Relaxed surfaces of Ca2ScOsO6 (P21/c)

Miller indices refer to the conventional cell with roughly a = 5.5 Å, b = 5.6 Å, c = 9.5 Å, beta = 125.0°. A slab's termination, or an adsorbate's site, needn't be the most stable one. Unless it was free, the lattice is the bulk crystal's, which may come from another functional.

A (001) slab (8 Ca, 24 O, 4 Os and 4 Sc atoms), relaxed in r2SCAN with the first 15 atoms held:
40
Lattice="5.4491 0 0 0 5.6151 0 0 0 29.1094" pbc="T T F"
O 4.973 0.168 11.533
O 1.617 1.102 13.046
O 1.082 3.997 13.027
Os 0.035 0 13.417
Sc 2.76 2.808 13.417
O 4.438 1.618 13.808
O 3.903 4.513 13.788
O 0.547 5.447 15.302
Ca 2.837 0.297 15.363
O 2.26 2.639 15.429
Ca 5.42 3.104 15.367
O 4.353 1.705 16.942
O 3.818 4.426 16.923
Sc 0.047 0 17.313
Os 2.772 2.808 17.313
O 0.489 5.388 7.527
O 2.335 2.618 7.607
Ca 2.621 0.316 7.771
Ca 0.136 3.171 7.781
O 3.766 4.454 9.138
O 4.375 1.752 9.159
Sc 0.006 0.025 9.465
Os 2.766 2.814 9.499
O 1.745 1.15 9.861
O 1.138 3.864 9.861
O 3.248 2.977 11.407
Ca 0.089 2.504 11.486
Ca 2.686 5.312 11.487
O 1.724 1.19 17.713
O 1.191 3.915 17.711
O 3.272 2.956 19.215
O 4.965 0.158 19.3
Ca 0.143 2.565 19.372
Ca 2.643 5.336 19.368
O 1.512 1.191 20.818
O 1.198 4.086 20.849
Os 5.404 5.585 21.101
Sc 2.824 2.739 21.177
O 4.383 1.523 21.511
O 3.987 4.429 21.515

A (10-1) slab (8 Ca, 24 O, 4 Os and 4 Sc atoms), relaxed in r2SCAN:
40
Lattice="5.6151 0 0 0 7.7919 0 0 0 25.4782" pbc="T T F"
O 1.097 0.018 7.779
O 0.811 3.764 7.76
O 3.031 5.899 8.064
Ca 5.475 5.757 8.365
Ca 5.449 1.893 8.59
Sc 2.504 3.895 8.612
Os 2.701 7.666 8.711
O 2.964 1.859 8.855
O 4.517 7.503 9.637
O 4.461 4.235 9.842
O 1.676 4.29 10.384
O 1.946 7.589 10.416
O 0.225 2.029 10.843
Sc 5.61 0.029 11.369
Ca 2.591 1.98 11.397
Os 0.014 3.909 11.364
Ca 3.168 5.788 11.352
O 5.494 5.806 11.864
O 4.039 3.525 12.446
O 3.971 0.411 12.535
O 1.163 3.525 12.947
O 1.231 0.411 13.035
O 2.685 5.922 13.616
Os 2.821 0.027 14.118
Ca 5.399 1.957 14.084
Sc 2.801 3.907 14.113
Ca 0.36 5.941 14.129
O 3.032 1.907 14.638
O 4.753 4.139 15.065
O 4.482 7.436 15.099
O 1.653 7.493 15.639
O 1.709 4.225 15.845
O 0.156 2.077 16.626
Os 5.508 4.063 16.77
Sc 5.311 0.041 16.87
Ca 2.641 2.044 16.891
Ca 2.667 5.972 17.115
O 0.223 5.829 17.417
O 3.618 0.172 17.722
O 3.904 3.919 17.701

A (11-1) slab (12 Ca, 36 O, 6 Os and 6 Sc atoms), relaxed in r2SCAN with the first 20 atoms held:
60
Lattice="7.7919 0 0 0.0165 7.8245 0 0 0 25.5341" pbc="T T F"
O 5.931 7.475 11.42
O 3.525 5.686 11.525
O 0.391 5.814 11.533
O 2.026 3.322 11.655
Sc 0.017 3.795 11.901
Os 3.912 3.795 11.901
Os 0.025 7.707 11.901
Sc 3.921 7.707 11.901
O 5.799 4.268 12.147
O 7.434 1.776 12.269
O 4.3 1.904 12.276
O 1.894 0.115 12.381
Ca 1.975 5.856 13.599
Ca 1.963 2.042 13.7
O 3.546 4.106 13.804
O 7.43 7.275 13.78
O 0.412 4.11 13.933
O 4.295 7.279 13.908
Ca 5.862 1.518 14.012
Ca 5.867 5.529 14.114
O 5.934 3.82 7.561
O 3.67 1.839 7.725
O 0.212 1.995 7.714
O 2.014 7.515 7.802
Sc 3.96 3.836 8.022
Os 7.728 3.832 8.085
Os 3.867 7.819 8.134
Sc 7.79 7.811 8.051
O 5.769 0.153 8.329
O 1.898 4.01 8.36
O 7.633 5.771 8.404
O 4.055 5.885 8.41
Ca 1.935 2.036 9.592
Ca 1.936 5.93 9.671
O 3.543 0.356 9.935
O 7.418 3.468 9.89
O 0.356 0.338 10.014
O 4.297 3.48 9.982
Ca 5.838 5.637 9.957
Ca 5.847 1.686 10.128
O 5.935 3.429 15.408
O 3.497 1.666 15.478
O 0.427 1.799 15.482
O 2.049 7.118 15.54
Os 0.05 3.684 15.842
Os 3.93 7.601 15.823
Sc 3.882 3.676 15.878
Sc 0.022 7.606 15.861
O 5.798 0.259 16.029
O 7.453 5.575 16.19
O 4.324 5.711 16.196
O 1.904 3.965 16.386
Ca 1.923 1.746 17.463
Ca 1.97 6.054 17.515
O 3.584 0.045 17.726
O 7.446 3.303 17.731
Ca 5.867 5.037 17.731
O 0.452 0.011 17.808
Ca 5.82 1.67 17.756
O 4.366 3.358 17.835

A (010) slab (8 Ca, 24 O, 4 Os and 4 Sc atoms), relaxed in r2SCAN:
40
Lattice="5.4491 0 0 -0.0236 7.7919 0 0 0 25.8209" pbc="T T F"
O 3.542 0.086 7.796
O 3.794 3.712 7.759
O 0.428 2.019 8.413
Ca 2.807 5.852 8.504
Sc 5.224 0.071 8.666
Ca 2.669 1.892 8.843
Os 5.326 3.82 8.783
O 5.124 5.779 8.811
O 1.664 4.168 9.702
O 1.636 7.435 9.905
O 4.355 0.388 10.457
O 4.58 3.618 10.479
Ca 0.1 5.902 11.192
O 2.243 1.9 11.317
Os 2.723 0.019 11.485
Sc 2.678 3.892 11.481
O 3.218 5.915 11.598
Ca 5.413 1.916 11.891
O 1.138 7.449 12.625
O 1.066 4.293 12.689
O 3.802 0.398 13.133
O 3.874 3.552 13.196
Ca 2.677 5.812 13.93
O 0.505 2.019 14.224
Os 5.436 3.915 14.336
Sc 5.391 7.788 14.34
O 4.955 5.796 14.504
Ca 2.837 2.005 14.629
O 1.844 7.513 15.343
O 1.619 4.284 15.365
O 4.372 3.539 15.916
O 4.4 0.272 16.12
O 2.411 1.883 17.011
Ca 5.382 5.788 16.978
Os 2.59 7.716 17.039
Sc 2.488 3.967 17.155
Ca 0.094 1.956 17.316
O 3.141 5.915 17.409
O 0.805 3.982 18.026
O 1.058 7.608 18.062

A (11-3) slab (16 Ca, 48 O, 8 Os and 8 Sc atoms), relaxed in r2SCAN:
80
Lattice="7.8245 0 0 0.2183 11.052 0 0 0 25.6109" pbc="T T F"
O 3.675 7.032 7.559
O 3.768 1.757 7.734
O 7.746 3.62 7.727
O 0.357 9.199 7.771
O 5.817 0.142 8.189
Ca 5.904 2.624 8.458
Ca 1.833 2.712 8.582
Sc 7.891 5.284 8.641
Os 3.992 0.199 8.725
O 2.173 5.065 8.733
Os 4.017 5.697 8.733
O 5.957 6.035 8.651
Ca 6.321 8.341 8.744
Ca 2.207 8.438 8.723
Sc 8.021 10.852 8.701
O 2.024 0.098 8.999
O 4.328 9.373 9.508
O 4.516 3.98 9.773
O 0.546 7.162 9.842
O 7.519 1.654 9.879
O 7.535 9.819 10.349
O 4.272 0.933 10.418
O 3.796 6.508 10.406
O 7.707 4.421 10.464
O 2.014 2.752 10.914
Ca 1.922 5.353 11.256
Ca 5.804 5.425 11.317
Os 0.12 2.73 11.44
Sc 4.031 2.833 11.424
O 6.156 7.767 11.421
Os 0.238 8.267 11.416
Sc 4.148 8.391 11.37
O 2.121 8.844 11.361
Ca 2.231 0.14 11.514
Ca 6.124 0.2 11.693
O 6.047 2.744 11.955
O 0.365 1.091 12.488
O 3.713 4.487 12.578
O 0.706 6.786 12.6
O 4.545 9.994 12.563
O 3.558 1.534 13.011
O 0.552 3.833 13.033
O 7.762 9.378 13.048
O 3.899 7.229 13.123
O 6.042 5.576 13.656
Ca 5.965 8.12 13.918
Ca 2.034 8.18 14.097
Os 4.026 0.053 14.195
O 5.933 0.553 14.19
Sc 0.233 5.486 14.187
Os 4.144 5.59 14.171
Sc 0.334 10.98 14.24
Ca 6.284 2.895 14.294
O 2.361 10.528 14.25
Ca 2.342 2.966 14.355
O 2.25 5.568 14.697
O 4.382 3.899 15.147
O 0.468 1.812 15.205
O 7.817 7.387 15.193
O 4.772 9.553 15.262
O 4.57 6.665 15.732
O 3.718 1.158 15.769
O 7.573 4.339 15.838
O 7.98 9.999 16.103
O 2.241 8.222 16.612
Os 0.247 2.623 16.878
O 2.091 3.255 16.878
Os 0.272 8.12 16.886
Sc 4.286 8.52 16.91
Ca 2.275 10.934 16.888
Ca 5.986 11.031 16.867
O 6.132 2.284 16.96
Sc 4.198 3.036 16.97
Ca 2.432 5.608 17.028
Ca 6.185 5.696 17.152
O 6.272 8.178 17.422
O 4.126 10.173 17.84
O 4.343 4.7 17.884
O 0.497 6.563 17.877
O 0.589 1.288 18.052

A (111) slab (16 Ca, 48 O, 8 Os and 8 Sc atoms), relaxed in r2SCAN:
80
Lattice="7.8245 0 0 -0.2512 11.028 0 0 0 26.33" pbc="T T F"
O 0.231 1.547 7.569
O 7.368 9.723 7.905
O 3.853 0.809 8.103
O 0.209 4.455 8.057
Ca 6.096 0.429 8.294
Ca 1.754 0.172 8.64
O 5.892 2.859 8.647
Os -0.002 2.79 8.93
O 5.772 7.722 8.89
Sc 3.953 2.49 9.043
O 1.784 8.709 8.984
Os -0.19 8.362 9.088
Ca 6.191 5.328 9.214
Sc 3.808 8.385 9.186
O 1.937 2.76 9.429
Ca 1.837 5.161 9.422
O 4.073 4.615 9.97
O 7.495 1.132 10.118
O 0.262 6.672 10.099
O 4.338 9.862 10.264
O 7.508 3.946 10.625
O 3.482 7.151 10.683
O 4.258 1.663 10.833
O 7.445 9.129 10.782
O 1.883 10.94 11.172
Ca 1.728 8.427 11.647
Sc 0.114 0.021 11.716
Os 3.915 5.487 11.732
O 5.795 6.019 11.744
Ca 2.192 2.626 11.828
Ca 6.145 2.552 11.843
O 2.019 4.994 11.798
Ca 5.487 8.354 11.793
Os 3.758 11.011 11.769
Sc -0.029 5.513 11.868
O 5.651 11.022 12.304
O 4.34 3.886 12.744
O 0.312 1.709 12.913
O 3.483 9.391 12.864
O 0.519 7.116 13.065
O 3.478 1.104 13.265
O 3.685 6.51 13.417
O 0.263 9.857 13.466
O 7.481 4.334 13.586
O 5.919 8.225 14.026
Sc 4.026 2.707 14.462
O 1.978 3.226 14.532
Ca 1.805 5.593 14.502
Ca 5.676 5.668 14.487
Ca 6.083 10.894 14.537
O 6.026 2.2 14.586
Os 0.082 2.733 14.598
Os -0.013 8.237 14.561
Sc 3.882 8.198 14.614
Ca 2.017 10.82 14.683
O 1.862 8.307 15.158
O 7.563 6.557 15.497
O 4.125 10.119 15.548
O 0.515 1.069 15.647
O 4.313 4.274 15.705
O 7.232 9.385 16.066
O 3.735 1.547 16.231
O 4.326 7.087 16.212
O -0.076 3.605 16.36
Ca 2.16 3.058 16.908
O 2.06 5.459 16.901
Ca 5.63 2.891 17.116
Sc -0.063 10.863 17.144
Os 3.935 10.885 17.242
Sc 0.043 5.729 17.287
O 1.962 10.538 17.346
O 6.05 0.498 17.44
Os 3.999 5.429 17.4
O 5.929 5.361 17.683
Ca 2.243 8.048 17.69
Ca 5.725 7.791 18.036
O 0.143 7.411 18.227
O 3.788 3.764 18.273
O 4.203 9.524 18.425
O 3.766 6.673 18.761
